Relaxed crystal structures

Ag3CuF6 (P-3m1), relaxed in r2SCAN:
{"group": "P-3m1", "cell": {"a": 6.094, "c": 4.776}, "sites": [["Ag", "3e", 0.5, 0, 0], ["Cu", "1b", 0, 0, 0.5], ["F", "6i", 0.1511, 0.8489, 0.2752]]}

Cu3FeF6 (P-31m), relaxed in r2SCAN:
{"group": "P-31m", "cell": {"a": 5.324, "c": 5.272}, "sites": [["Cu", "3f", 0.5, 0, 0], ["Fe", "1b", 0, 0, 0.5], ["F", "6k", 0.2968, 0, 0.2849]]}

CuAuF6 (R-3), relaxed in r2SCAN:
{"group": "R-3", "cell": {"a": 5.113, "c": 13.82}, "sites": [["Cu", "3a", 0, 0, 0], ["Au", "3b", 0, 0, 0.5], ["F", "18f", 0.0137, 0.3807, 0.7467]]}

CuOsF6 (R-3), relaxed in r2SCAN:
{"group": "R-3", "cell": {"a": 5.017, "c": 13.977}, "sites": [["Os", "3a", 0, 0, 0], ["Cu", "3b", 0, 0, 0.5], ["F", "18f", 0.3172, 0.0142, 0.9196]]}

CuOsF6 (P-1), relaxed in HSE06:
{"group": "P-1", "cell": {"a": 5.107, "b": 5.271, "c": 5.333, "alpha": 63.61, "beta": 89.98, "gamma": 62.51}, "sites": [["Cu", "1a", 0, 0, 0], ["Os", "1f", 0.5, 0, 0.5], ["F", "2i", 0.1333, 0.0948, 0.268], ["F", "2i", 0.2676, 0.1001, 0.7716], ["F", "2i", 0.3809, 0.4479, 0.2715]]}

Ag3CuF6 (I4/m), relaxed in r2SCAN:
{"group": "I4/m", "cell": {"a": 5.71, "c": 8.223}, "sites": [["Cu", "2a", 0, 0, 0], ["Ag", "2b", 0, 0, 0.5], ["Ag", "4d", 0, 0.5, 0.25], ["F", "4e", 0, 0, 0.2329], ["F", "8h", 0.3051, 0.1385, 0]]}

Ag3CuF6 (Fm-3m), relaxed in r2SCAN:
{"group": "Fm-3m", "cell": {"a": 8.224}, "sites": [["Cu", "4a", 0, 0, 0], ["Ag", "4b", 0.5, 0.5, 0.5], ["Ag", "8c", 0.25, 0.25, 0.25], ["F", "24e", 0.2313, 0, 0]]}

Ag3CuF6 (P4/mnc), relaxed in r2SCAN:
{"group": "P4/mnc", "cell": {"a": 5.712, "c": 8.231}, "sites": [["Cu", "2a", 0, 0, 0], ["Ag", "2b", 0, 0, 0.5], ["Ag", "4d", 0, 0.5, 0.25], ["F", "4e", 0, 0, 0.2332], ["F", "8h", 0.3047, 0.1389, 0]]}

Ag3CuF6 (I4/m), relaxed in HSE06:
{"group": "I4/m", "cell": {"a": 5.843, "c": 8.314}, "sites": [["Cu", "2a", 0, 0, 0], ["Ag", "2b", 0, 0, 0.5], ["Ag", "4d", 0, 0.5, 0.25], ["F", "4e", 0, 0, 0.2265], ["F", "8h", 0.2983, 0.1274, 0]]}

Rb2AgCuF6 (Fm-3m), relaxed in r2SCAN:
{"group": "Fm-3m", "cell": {"a": 8.465}, "sites": [["Cu", "4a", 0, 0, 0], ["Ag", "4b", 0.5, 0.5, 0.5], ["Rb", "8c", 0.25, 0.25, 0.25], ["F", "24e", 0.2281, 0, 0]]}
